Relaxed structures from a DFT study of an adlayer of SiH on Si-terminated C49-TiSi2(021) (axes a < c < b)

They can include metastable forms and reference structures, such as a clean host or a free molecule. Learned potentials proposed many of the starting structures, and made any amorphous part.

A slab (H13Si73Ti30), relaxed in rev-vdW-DF2 with the first 50 atoms held:
116
Lattice="11.7086 0 0 -1.6479 11.592 0 0 0 25" pbc="T T F"
Si 1.822 2.099 6
Si 10.859 4.418 6
Si 8.188 6.736 6
Si 5.517 9.055 6
Si 2.845 11.373 6
Si 8.806 2.053 6.371
Si 6.135 4.371 6.371
Si 3.464 6.689 6.371
Si 0.793 9.008 6.371
Si 9.83 11.326 6.371
Ti 7.108 0.096 7.026
Ti 4.437 2.414 7.026
Ti 1.766 4.732 7.026
Ti -0.906 7.051 7.026
Ti 8.132 9.369 7.026
Ti 11.299 2.226 7.299
Ti 8.627 4.544 7.299
Ti 5.956 6.863 7.299
Ti 3.285 9.181 7.299
Ti 0.614 11.499 7.299
Si 9.6 0.269 7.954
Si 6.929 2.587 7.954
Si 4.258 4.906 7.954
Si 1.586 7.224 7.954
Si -1.085 9.543 7.954
Si 4.876 0.222 8.325
Si 2.205 2.541 8.325
Si -0.466 4.859 8.325
Si 8.571 7.177 8.325
Si 5.9 9.496 8.325
Si 0.732 0.844 9.162
Si 9.77 3.162 9.162
Si 7.098 5.481 9.162
Si 4.427 7.799 9.162
Si 1.756 10.117 9.162
Si 7.717 0.797 9.533
Si 5.045 3.115 9.533
Si 2.374 5.434 9.533
Si -0.297 7.752 9.533
Si 8.74 10.07 9.533
Ti 3.347 1.158 10.188
Ti 0.676 3.477 10.188
Ti 9.713 5.795 10.188
Ti 7.042 8.114 10.188
Ti 4.371 10.432 10.188
Ti 10.209 0.97 10.46
Ti 7.538 3.289 10.46
Ti 4.866 5.607 10.46
Ti 2.195 7.926 10.46
Ti -0.476 10.244 10.46
Si 5.845 1.335 11.125
Si 3.164 3.666 11.147
Si 0.504 5.987 11.146
Si 9.553 8.291 11.145
Si 6.879 10.603 11.125
Si 1.11 1.286 11.457
Si 10.123 3.603 11.454
Si 7.473 5.881 11.45
Si 4.808 8.235 11.457
Si 2.13 10.56 11.457
Si 8.664 1.931 12.339
Si 6.011 4.191 12.33
Si 0.67 8.868 12.344
Si 3.375 6.569 12.421
Si 9.732 11.22 12.4
Si 4.982 11.123 12.648
Si 3.973 1.872 12.704
Si 7.695 8.789 12.732
Si 1.249 4.219 12.757
Si 10.316 6.484 12.789
Ti 11.242 2.19 13.246
Ti 5.933 6.816 13.242
Ti 8.569 4.484 13.317
Ti 3.284 9.199 13.254
Ti 0.615 11.505 13.264
Ti 6.467 1.999 13.606
Ti 7.452 11.342 13.594
Ti 3.791 4.332 13.686
Ti 1.125 6.721 13.666
Ti 10.181 9.008 13.659
Si 4.763 0.07 14.256
Si 2.083 2.416 14.3
Si 10.985 4.571 14.267
Si 8.318 6.876 14.251
Si 5.865 9.417 14.36
Si 6.19 4.641 14.65
Si 1.117 9.393 14.632
Si 9.122 2.186 14.715
Si 0.167 0.021 14.78
Si 3.72 7.195 14.779
Si 7.292 0.233 15.488
Si 3.929 9.877 15.64
Si 2.923 0.638 15.673
Si 0.135 2.299 15.668
Si 5.999 7.427 15.655
Si 8.442 10.339 15.735
Si 2.703 5.332 15.822
Si 4.04 2.894 15.944
Si -0.176 7.906 15.865
Si 7.99 3.842 15.995
Si 0.349 5.537 16.05
Si 9.109 8.082 16.028
Si 6.247 2.338 16.508
H 7.864 0.116 16.881
H 2.625 0.155 17.062
H -0.333 2.54 17.076
H 8.636 4.683 17.074
H 6.283 6.976 17.061
H 3.558 9.713 17.084
H 3.228 3.146 17.209
H 3.156 5.666 17.22
H 0.221 8.382 17.239
H 8.524 10.843 17.154
H 9.002 7.622 17.45
H -0.109 5.354 17.464
H 6.317 1.665 17.857

A slab (H15Si75Ti30), relaxed in rev-vdW-DF2 with the first 50 atoms held:
120
Lattice="11.7086 0 0 -1.6479 11.592 0 0 0 25" pbc="T T F"
Si 1.822 2.099 6
Si 10.859 4.418 6
Si 8.188 6.736 6
Si 5.517 9.055 6
Si 2.845 11.373 6
Si 8.806 2.053 6.371
Si 6.135 4.371 6.371
Si 3.464 6.689 6.371
Si 0.793 9.008 6.371
Si 9.83 11.326 6.371
Ti 7.108 0.096 7.026
Ti 4.437 2.414 7.026
Ti 1.766 4.732 7.026
Ti -0.906 7.051 7.026
Ti 8.132 9.369 7.026
Ti 11.299 2.226 7.299
Ti 8.627 4.544 7.299
Ti 5.956 6.863 7.299
Ti 3.285 9.181 7.299
Ti 0.614 11.499 7.299
Si 9.6 0.269 7.954
Si 6.929 2.587 7.954
Si 4.258 4.906 7.954
Si 1.586 7.224 7.954
Si -1.085 9.543 7.954
Si 4.876 0.222 8.325
Si 2.205 2.541 8.325
Si -0.466 4.859 8.325
Si 8.571 7.177 8.325
Si 5.9 9.496 8.325
Si 0.732 0.844 9.162
Si 9.77 3.162 9.162
Si 7.098 5.481 9.162
Si 4.427 7.799 9.162
Si 1.756 10.117 9.162
Si 7.717 0.797 9.533
Si 5.045 3.115 9.533
Si 2.374 5.434 9.533
Si -0.297 7.752 9.533
Si 8.74 10.07 9.533
Ti 3.347 1.158 10.188
Ti 0.676 3.477 10.188
Ti 9.713 5.795 10.188
Ti 7.042 8.114 10.188
Ti 4.371 10.432 10.188
Ti 10.209 0.97 10.46
Ti 7.538 3.289 10.46
Ti 4.866 5.607 10.46
Ti 2.195 7.926 10.46
Ti -0.476 10.244 10.46
Si 5.849 1.335 11.088
Si 3.168 3.663 11.132
Si 9.56 8.287 11.147
Si 6.88 10.621 11.147
Si 0.495 5.989 11.155
Si 1.115 1.262 11.439
Si 10.11 3.583 11.459
Si 7.478 5.915 11.456
Si 4.801 8.219 11.456
Si 2.138 10.554 11.452
Si 5.985 4.22 12.235
Si 0.671 8.85 12.333
Si 3.383 6.554 12.443
Si 9.663 11.193 12.384
Si 8.762 1.994 12.554
Si 3.962 1.829 12.677
Si 1.256 4.23 12.749
Si 4.968 11.153 12.675
Si 10.306 6.493 12.826
Si 7.702 8.801 12.765
Ti 11.347 2.196 13.212
Ti 0.591 11.471 13.248
Ti 8.581 4.572 13.313
Ti 5.948 6.819 13.305
Ti 3.258 9.177 13.262
Ti 6.426 2.062 13.505
Ti 3.799 4.303 13.648
Ti 1.149 6.7 13.697
Ti 10.196 9.017 13.654
Ti 7.388 11.312 13.707
Si 2.079 2.327 14.106
Si 5.734 9.297 14.101
Si 4.825 0.124 14.34
Si 10.969 4.504 14.294
Si 8.301 6.943 14.32
Si 6.277 4.461 14.52
Si 1.094 9.376 14.626
Si 0.087 0.089 14.682
Si 3.739 7.175 14.825
Si 2.852 0.489 15.624
Si 11.296 2.322 15.732
Si 3.708 9.763 15.693
Si 7.413 1.394 15.765
Si 2.692 5.323 15.841
Si 5.885 6.816 15.882
Si -0.144 7.872 15.925
Si 8.628 10.405 15.897
Si 3.621 2.87 15.99
Si 8.647 4.71 16.014
Si 0.351 5.489 16.078
Si 9.17 8.127 16.11
Si 5.961 10.668 16.093
H 0.659 2.331 16.791
Si 9.204 2.537 16.753
H 9.571 5.59 16.822
H 6.152 7.987 16.805
H 2.505 0.061 17.022
Si 5.742 2.65 17.027
H 3.063 9.544 17.038
H 2.675 3.085 17.159
Si 6.553 4.915 17.16
H 3.112 5.644 17.252
H 0.345 8.355 17.268
H 8.9 10.992 17.259
H 6.394 10.078 17.407
H 0.025 5.305 17.526
H 8.954 7.715 17.533
H 9.269 2.448 18.256
H 5.585 2.104 18.434
H 6.732 5.278 18.616

A slab (H15Si75Ti30), relaxed in rev-vdW-DF2 with the first 50 atoms held:
120
Lattice="11.7086 0 0 -1.6479 11.592 0 0 0 25" pbc="T T F"
Si 1.822 2.099 6
Si 10.859 4.418 6
Si 8.188 6.736 6
Si 5.517 9.055 6
Si 2.845 11.373 6
Si 8.806 2.053 6.371
Si 6.135 4.371 6.371
Si 3.464 6.689 6.371
Si 0.793 9.008 6.371
Si 9.83 11.326 6.371
Ti 7.108 0.096 7.026
Ti 4.437 2.414 7.026
Ti 1.766 4.732 7.026
Ti -0.906 7.051 7.026
Ti 8.132 9.369 7.026
Ti 11.299 2.226 7.299
Ti 8.627 4.544 7.299
Ti 5.956 6.863 7.299
Ti 3.285 9.181 7.299
Ti 0.614 11.499 7.299
Si 9.6 0.269 7.954
Si 6.929 2.587 7.954
Si 4.258 4.906 7.954
Si 1.586 7.224 7.954
Si -1.085 9.543 7.954
Si 4.876 0.222 8.325
Si 2.205 2.541 8.325
Si -0.466 4.859 8.325
Si 8.571 7.177 8.325
Si 5.9 9.496 8.325
Si 0.732 0.844 9.162
Si 9.77 3.162 9.162
Si 7.098 5.481 9.162
Si 4.427 7.799 9.162
Si 1.756 10.117 9.162
Si 7.717 0.797 9.533
Si 5.045 3.115 9.533
Si 2.374 5.434 9.533
Si -0.297 7.752 9.533
Si 8.74 10.07 9.533
Ti 3.347 1.158 10.188
Ti 0.676 3.477 10.188
Ti 9.713 5.795 10.188
Ti 7.042 8.114 10.188
Ti 4.371 10.432 10.188
Ti 10.209 0.97 10.46
Ti 7.538 3.289 10.46
Ti 4.866 5.607 10.46
Ti 2.195 7.926 10.46
Ti -0.476 10.244 10.46
Si 5.849 1.342 11.114
Si 3.173 3.654 11.109
Si 0.511 5.983 11.139
Si 9.538 8.289 11.124
Si 6.871 10.623 11.109
Si 1.152 1.278 11.464
Si 10.137 3.619 11.492
Si 7.502 5.941 11.492
Si 4.795 8.26 11.473
Si 2.123 10.565 11.486
Si 3.321 6.568 12.322
Si 9.742 11.218 12.315
Si 6.05 4.285 12.365
Si 0.709 8.882 12.415
Si 8.767 2.007 12.5
Si 10.335 6.465 12.703
Si 7.651 8.833 12.674
Si 4.973 11.142 12.698
Si 3.923 1.85 12.77
Si 1.298 4.162 12.756
Ti 11.315 2.2 13.231
Ti 5.958 6.926 13.304
Ti 3.264 9.184 13.321
Ti 8.595 4.561 13.39
Ti 0.578 11.468 13.368
Ti 3.817 4.373 13.536
Ti 6.466 2.064 13.554
Ti 10.145 9.015 13.555
Ti 7.513 11.306 13.553
Ti 1.088 6.642 13.747
Si -0.576 4.602 14.218
Si 4.795 0.182 14.291
Si 2.075 2.457 14.336
Si 8.6 7.112 14.383
Si 5.787 9.547 14.477
Si 3.726 6.986 14.607
Si 10.039 11.444 14.696
Si 6.193 4.923 14.763
Si 1.119 9.298 14.784
Si 7.797 0.704 15.41
Si 10.078 1.564 15.357
Si 4.95 3.041 15.391
Si 8.417 9.602 15.433
Si 7.766 3.157 15.502
Si -0.607 7.859 15.617
Si 6.665 7.706 15.669
Si 2.86 5.147 15.756
Si 9.04 5.292 15.936
Si 3.799 9.404 15.875
Si 0.556 11.369 16.227
Si 0.799 6.034 16.476
Si 1.756 2.063 16.643
Si 2.876 11.387 16.616
H 7.532 0.423 16.862
H 4.836 2.939 16.879
H 7.895 5.661 16.866
H 3.982 8.322 16.914
H 8.605 9.934 16.893
H 7.505 3.247 16.985
H 3.638 5.456 17.022
H 6.389 7.466 17.119
H -0.862 8.232 17.051
H -0.245 10.508 17.172
Si 11.225 2.305 17.263
Si 10.828 4.646 17.315
H 2.656 2.769 17.622
H 1.371 6.886 17.598
H 5.144 0.626 17.699
H 10.939 1.678 18.6
H 10.491 5.052 18.729

A slab (H15Si75Ti30), relaxed in rev-vdW-DF2 with the first 50 atoms held:
120
Lattice="11.7086 0 0 -1.6479 11.592 0 0 0 25" pbc="T T F"
Si 1.822 2.099 6
Si 10.859 4.418 6
Si 8.188 6.736 6
Si 5.517 9.055 6
Si 2.845 11.373 6
Si 8.806 2.053 6.371
Si 6.135 4.371 6.371
Si 3.464 6.689 6.371
Si 0.793 9.008 6.371
Si 9.83 11.326 6.371
Ti 7.108 0.096 7.026
Ti 4.437 2.414 7.026
Ti 1.766 4.732 7.026
Ti -0.906 7.051 7.026
Ti 8.132 9.369 7.026
Ti 11.299 2.226 7.299
Ti 8.627 4.544 7.299
Ti 5.956 6.863 7.299
Ti 3.285 9.181 7.299
Ti 0.614 11.499 7.299
Si 9.6 0.269 7.954
Si 6.929 2.587 7.954
Si 4.258 4.906 7.954
Si 1.586 7.224 7.954
Si -1.085 9.543 7.954
Si 4.876 0.222 8.325
Si 2.205 2.541 8.325
Si -0.466 4.859 8.325
Si 8.571 7.177 8.325
Si 5.9 9.496 8.325
Si 0.732 0.844 9.162
Si 9.77 3.162 9.162
Si 7.098 5.481 9.162
Si 4.427 7.799 9.162
Si 1.756 10.117 9.162
Si 7.717 0.797 9.533
Si 5.045 3.115 9.533
Si 2.374 5.434 9.533
Si -0.297 7.752 9.533
Si 8.74 10.07 9.533
Ti 3.347 1.158 10.188
Ti 0.676 3.477 10.188
Ti 9.713 5.795 10.188
Ti 7.042 8.114 10.188
Ti 4.371 10.432 10.188
Ti 10.209 0.97 10.46
Ti 7.538 3.289 10.46
Ti 4.866 5.607 10.46
Ti 2.195 7.926 10.46
Ti -0.476 10.244 10.46
Si 5.838 1.349 11.106
Si 3.168 3.657 11.1
Si 0.509 5.978 11.115
Si 6.864 10.631 11.1
Si 9.546 8.287 11.162
Si 1.144 1.27 11.464
Si 10.124 3.608 11.488
Si 7.492 5.918 11.488
Si 4.827 8.259 11.463
Si 2.113 10.579 11.48
Si 6.03 4.264 12.336
Si 3.369 6.588 12.311
Si 9.741 11.198 12.335
Si 0.676 8.895 12.396
Si 8.762 1.995 12.497
Si 3.91 1.864 12.741
Si 1.294 4.159 12.746
Si 7.652 8.861 12.69
Si 4.951 11.162 12.678
Si 10.395 6.463 12.783
Ti 11.315 2.191 13.22
Ti 5.977 6.921 13.341
Ti 3.279 9.185 13.268
Ti 8.578 4.543 13.402
Ti 0.576 11.498 13.39
Ti 6.446 2.065 13.545
Ti 3.786 4.391 13.531
Ti 1.184 6.674 13.567
Ti 7.498 11.298 13.55
Ti 10.113 9.028 13.663
Si 8.47 6.994 14.22
Si 4.792 0.227 14.303
Si -0.518 4.604 14.336
Si 2.1 2.488 14.423
Si 5.686 9.525 14.367
Si 3.762 6.971 14.635
Si 6.134 4.816 14.723
Si 1.188 9.324 14.704
Si 10.035 11.531 14.697
Si 10.027 1.648 15.305
Si 7.785 0.684 15.399
Si 4.822 2.975 15.365
Si 2.324 5.345 15.432
Si 7.765 3.106 15.492
Si 8.255 9.824 15.579
Si 6.663 7.862 15.72
Si 3.751 9.41 15.831
Si 0.405 7.456 15.861
Si 8.903 5.347 15.968
Si 9.812 7.842 16.036
Si 0.517 11.351 16.212
Si 2.836 11.378 16.617
Si 1.707 2.013 16.729
Si 10.943 4.541 16.701
H 7.524 0.391 16.849
H 4.761 2.921 16.86
H 2.343 5.22 16.925
H 7.785 5.652 16.93
H 3.909 8.305 16.853
H 7.504 3.268 16.968
H 8.363 10.384 16.975
H 6.271 7.475 17.115
H -0.246 10.404 17.11
Si 11.148 2.265 17.248
H 1.009 7.733 17.216
H 9.289 7.921 17.443
H -0.005 5.476 17.598
H 5.142 0.57 17.714
H 2.561 2.716 17.748
H 10.729 1.877 18.639

A slab (H15Si75Ti30), relaxed in rev-vdW-DF2 with the first 50 atoms held:
120
Lattice="11.7086 0 0 -1.6479 11.592 0 0 0 25" pbc="T T F"
Si 1.822 2.099 6
Si 10.859 4.418 6
Si 8.188 6.736 6
Si 5.517 9.055 6
Si 2.845 11.373 6
Si 8.806 2.053 6.371
Si 6.135 4.371 6.371
Si 3.464 6.689 6.371
Si 0.793 9.008 6.371
Si 9.83 11.326 6.371
Ti 7.108 0.096 7.026
Ti 4.437 2.414 7.026
Ti 1.766 4.732 7.026
Ti -0.906 7.051 7.026
Ti 8.132 9.369 7.026
Ti 11.299 2.226 7.299
Ti 8.627 4.544 7.299
Ti 5.956 6.863 7.299
Ti 3.285 9.181 7.299
Ti 0.614 11.499 7.299
Si 9.6 0.269 7.954
Si 6.929 2.587 7.954
Si 4.258 4.906 7.954
Si 1.586 7.224 7.954
Si -1.085 9.543 7.954
Si 4.876 0.222 8.325
Si 2.205 2.541 8.325
Si -0.466 4.859 8.325
Si 8.571 7.177 8.325
Si 5.9 9.496 8.325
Si 0.732 0.844 9.162
Si 9.77 3.162 9.162
Si 7.098 5.481 9.162
Si 4.427 7.799 9.162
Si 1.756 10.117 9.162
Si 7.717 0.797 9.533
Si 5.045 3.115 9.533
Si 2.374 5.434 9.533
Si -0.297 7.752 9.533
Si 8.74 10.07 9.533
Ti 3.347 1.158 10.188
Ti 0.676 3.477 10.188
Ti 9.713 5.795 10.188
Ti 7.042 8.114 10.188
Ti 4.371 10.432 10.188
Ti 10.209 0.97 10.46
Ti 7.538 3.289 10.46
Ti 4.866 5.607 10.46
Ti 2.195 7.926 10.46
Ti -0.476 10.244 10.46
Si 5.856 1.335 11.112
Si 3.166 3.665 11.13
Si 9.559 8.286 11.142
Si 6.876 10.622 11.14
Si 0.492 5.99 11.155
Si 1.113 1.266 11.435
Si 2.139 10.551 11.45
Si 10.1 3.573 11.461
Si 7.468 5.893 11.457
Si 4.803 8.226 11.457
Si 5.963 4.173 12.222
Si 0.671 8.85 12.336
Si 3.372 6.568 12.43
Si 9.676 11.196 12.379
Si 8.758 1.984 12.567
Si 3.973 1.842 12.691
Si 1.25 4.235 12.744
Si 4.962 11.144 12.698
Si 10.296 6.493 12.827
Si 7.701 8.788 12.757
Ti 11.348 2.2 13.218
Ti 0.594 11.474 13.239
Ti 8.572 4.558 13.326
Ti 5.947 6.811 13.296
Ti 3.254 9.177 13.265
Ti 6.429 2.044 13.594
Ti 3.779 4.341 13.607
Ti 10.193 9.025 13.65
Ti 1.145 6.696 13.707
Ti 7.399 11.289 13.674
Si 2.063 2.339 14.101
Si 5.747 9.267 14.096
Si 10.955 4.51 14.29
Si 8.301 6.937 14.312
Si 4.804 0.115 14.368
Si 6.265 4.467 14.493
Si 1.088 9.38 14.628
Si 0.106 0.102 14.682
Si 3.757 7.191 14.821
Si 7.844 1.203 15.524
Si 2.795 0.435 15.62
Si 11.327 2.359 15.741
Si 3.681 9.756 15.717
Si 2.656 5.386 15.84
Si 8.641 10.388 15.842
Si 5.868 6.755 15.9
Si -0.153 7.875 15.925
Si 3.399 2.956 15.986
Si 8.587 4.666 16.042
Si 0.316 5.495 16.076
Si 9.176 8.114 16.098
Si 5.95 10.57 16.103
Si 5.7 2.576 16.242
H 0.682 2.329 16.805
Si 9.242 2.533 16.799
H 6.191 7.901 16.835
H 9.48 5.56 16.869
H 2.503 0.059 17.045
H 3.014 9.497 17.044
Si 6.423 4.763 17.079
H 8.886 10.982 17.208
H 2.633 3.084 17.276
H 3.048 5.71 17.258
H 0.346 8.352 17.266
H 6.48 9.978 17.378
H 5.779 1.64 17.452
H -0.001 5.323 17.528
H 8.941 7.729 17.524
H 9.248 2.339 18.29
H 6.399 4.869 18.585

A slab (H16Si76Ti30), relaxed in rev-vdW-DF2 with the first 50 atoms held:
122
Lattice="11.7086 0 0 -1.6479 11.592 0 0 0 25" pbc="T T F"
Si 1.822 2.099 6
Si 10.859 4.418 6
Si 8.188 6.736 6
Si 5.517 9.055 6
Si 2.845 11.373 6
Si 8.806 2.053 6.371
Si 6.135 4.371 6.371
Si 3.464 6.689 6.371
Si 0.793 9.008 6.371
Si 9.83 11.326 6.371
Ti 7.108 0.096 7.026
Ti 4.437 2.414 7.026
Ti 1.766 4.732 7.026
Ti -0.906 7.051 7.026
Ti 8.132 9.369 7.026
Ti 11.299 2.226 7.299
Ti 8.627 4.544 7.299
Ti 5.956 6.863 7.299
Ti 3.285 9.181 7.299
Ti 0.614 11.499 7.299
Si 9.6 0.269 7.954
Si 6.929 2.587 7.954
Si 4.258 4.906 7.954
Si 1.586 7.224 7.954
Si -1.085 9.543 7.954
Si 4.876 0.222 8.325
Si 2.205 2.541 8.325
Si -0.466 4.859 8.325
Si 8.571 7.177 8.325
Si 5.9 9.496 8.325
Si 0.732 0.844 9.162
Si 9.77 3.162 9.162
Si 7.098 5.481 9.162
Si 4.427 7.799 9.162
Si 1.756 10.117 9.162
Si 7.717 0.797 9.533
Si 5.045 3.115 9.533
Si 2.374 5.434 9.533
Si -0.297 7.752 9.533
Si 8.74 10.07 9.533
Ti 3.347 1.158 10.188
Ti 0.676 3.477 10.188
Ti 9.713 5.795 10.188
Ti 7.042 8.114 10.188
Ti 4.371 10.432 10.188
Ti 10.209 0.97 10.46
Ti 7.538 3.289 10.46
Ti 4.866 5.607 10.46
Ti 2.195 7.926 10.46
Ti -0.476 10.244 10.46
Si 5.844 1.332 11.107
Si 3.161 3.652 11.09
Si 0.5 5.977 11.123
Si 9.55 8.276 11.146
Si 6.858 10.636 11.096
Si 1.15 1.274 11.467
Si 10.126 3.619 11.489
Si 7.475 5.911 11.484
Si 4.811 8.261 11.478
Si 2.14 10.559 11.491
Si 6.001 4.229 12.263
Si 3.368 6.592 12.325
Si 0.672 8.894 12.358
Si 9.763 11.208 12.351
Si 8.764 2.011 12.486
Si 3.934 1.858 12.697
Si 1.293 4.166 12.71
Si 7.618 8.857 12.706
Si 10.347 6.46 12.806
Si 4.956 11.138 12.771
Ti 11.332 2.214 13.231
Ti 5.921 6.836 13.33
Ti 8.562 4.542 13.407
Ti 3.262 9.165 13.37
Ti 0.641 11.521 13.371
Ti 6.442 2.064 13.531
Ti 3.774 4.374 13.504
Ti 7.515 11.332 13.517
Ti 1.128 6.678 13.565
Ti 10.128 9.036 13.665
Si 8.357 7.019 14.138
Si 5.845 9.43 14.318
Si 4.816 0.231 14.366
Si -0.479 4.622 14.438
Si 2.142 2.519 14.502
Si 6.12 4.597 14.601
Si 0.133 0.092 14.691
Si 3.624 6.934 14.674
Si 1.048 9.338 14.673
Si 7.757 0.69 15.331
Si 10.004 1.72 15.281
Si 4.672 2.825 15.303
Si 2.14 5.185 15.335
Si 7.833 3.08 15.495
Si 8.569 10.293 15.579
Si 0.029 7.503 15.707
Si 8.814 5.412 15.932
Si 5.656 6.601 16.035
Si 9.449 7.954 15.986
Si 3.329 9.058 16.174
Si 0.518 11.414 16.269
Si 5.644 8.856 16.594
Si 2.83 11.292 16.641
H 7.461 0.328 16.762
Si 1.646 2.051 16.807
H 4.73 2.873 16.803
Si 10.792 4.578 16.806
H 2.127 5.131 16.837
H 7.547 5.789 16.755
H 7.436 3.304 16.935
H 4.989 5.695 17.039
H 8.505 10.578 17.05
H 0.452 7.752 17.129
H 2.569 8.145 17.101
H -0.247 10.423 17.112
Si 11.063 2.295 17.283
H 8.983 8.01 17.41
H -0.171 5.497 17.727
H 5.134 0.453 17.765
H 2.495 2.73 17.846
H 6.315 9.519 17.761
H 10.599 1.832 18.636

A slab (H16Si76Ti30), relaxed in rev-vdW-DF2 with the first 50 atoms held:
122
Lattice="11.7086 0 0 -1.6479 11.592 0 0 0 25" pbc="T T F"
Si 1.822 2.099 6
Si 10.859 4.418 6
Si 8.188 6.736 6
Si 5.517 9.055 6
Si 2.845 11.373 6
Si 8.806 2.053 6.371
Si 6.135 4.371 6.371
Si 3.464 6.689 6.371
Si 0.793 9.008 6.371
Si 9.83 11.326 6.371
Ti 7.108 0.096 7.026
Ti 4.437 2.414 7.026
Ti 1.766 4.732 7.026
Ti -0.906 7.051 7.026
Ti 8.132 9.369 7.026
Ti 11.299 2.226 7.299
Ti 8.627 4.544 7.299
Ti 5.956 6.863 7.299
Ti 3.285 9.181 7.299
Ti 0.614 11.499 7.299
Si 9.6 0.269 7.954
Si 6.929 2.587 7.954
Si 4.258 4.906 7.954
Si 1.586 7.224 7.954
Si -1.085 9.543 7.954
Si 4.876 0.222 8.325
Si 2.205 2.541 8.325
Si -0.466 4.859 8.325
Si 8.571 7.177 8.325
Si 5.9 9.496 8.325
Si 0.732 0.844 9.162
Si 9.77 3.162 9.162
Si 7.098 5.481 9.162
Si 4.427 7.799 9.162
Si 1.756 10.117 9.162
Si 7.717 0.797 9.533
Si 5.045 3.115 9.533
Si 2.374 5.434 9.533
Si -0.297 7.752 9.533
Si 8.74 10.07 9.533
Ti 3.347 1.158 10.188
Ti 0.676 3.477 10.188
Ti 9.713 5.795 10.188
Ti 7.042 8.114 10.188
Ti 4.371 10.432 10.188
Ti 10.209 0.97 10.46
Ti 7.538 3.289 10.46
Ti 4.866 5.607 10.46
Ti 2.195 7.926 10.46
Ti -0.476 10.244 10.46
Si 5.83 1.339 11.079
Si 3.171 3.656 11.088
Si 0.503 5.973 11.127
Si 9.546 8.293 11.131
Si 6.869 10.603 11.076
Si 1.109 1.274 11.483
Si 10.13 3.592 11.485
Si 7.49 5.909 11.483
Si 4.787 8.259 11.465
Si 2.128 10.559 11.486
Si 8.676 1.877 12.269
Si 6.033 4.248 12.303
Si 3.345 6.59 12.362
Si 0.67 8.885 12.359
Si 9.739 11.17 12.361
Si 3.949 1.849 12.691
Si 1.337 4.149 12.73
Si 10.347 6.497 12.742
Si 7.674 8.812 12.727
Si 4.961 11.186 12.697
Ti 5.924 6.909 13.31
Ti 11.245 2.192 13.359
Ti 8.607 4.496 13.421
Ti 3.286 9.189 13.362
Ti 0.618 11.512 13.368
Ti 6.464 2.086 13.493
Ti 3.821 4.358 13.52
Ti 7.486 11.259 13.504
Ti 1.109 6.719 13.62
Ti 10.151 8.972 13.656
Si 5.727 9.452 14.133
Si -0.575 4.646 14.18
Si 8.373 6.948 14.183
Si 4.835 0.208 14.296
Si 2.164 2.462 14.335
Si 8.958 1.883 14.585
Si 0.058 0.072 14.685
Si 6.101 4.839 14.687
Si 3.755 7.03 14.697
Si 1.089 9.379 14.664
Si 4.835 2.879 15.312
Si 7.412 3.229 15.682
Si 2.823 5.165 15.723
Si 6.415 7.276 15.826
Si -0.204 7.894 15.846
Si 9.625 4.376 16.012
Si 0.533 5.612 16.021
Si 6.442 10.882 15.982
Si 9.034 8.07 16.079
Si 8.739 10.382 16.078
Si 2.131 0.014 16.221
Si 10.916 2.381 16.15
Si 3.31 9.124 16.194
H 7.499 0.509 16.644
Si 1.513 2.272 16.607
Si 2.79 11.396 16.588
H 4.675 2.838 16.804
H 6.697 6.15 16.809
H 10.23 1.366 17.045
H 3.39 5.315 17.116
H 9.386 5.365 17.122
H 2.461 8.242 17.08
Si 5.509 9.038 17.067
H -0.202 10.627 17.137
H 7.409 3.113 17.181
H 0.07 8.349 17.25
H 0.167 5.397 17.459
H 9.133 7.535 17.474
H 9.218 10.741 17.457
H 5.158 0.563 17.673
H 2.208 3.002 17.728
H 5.665 8.889 18.558
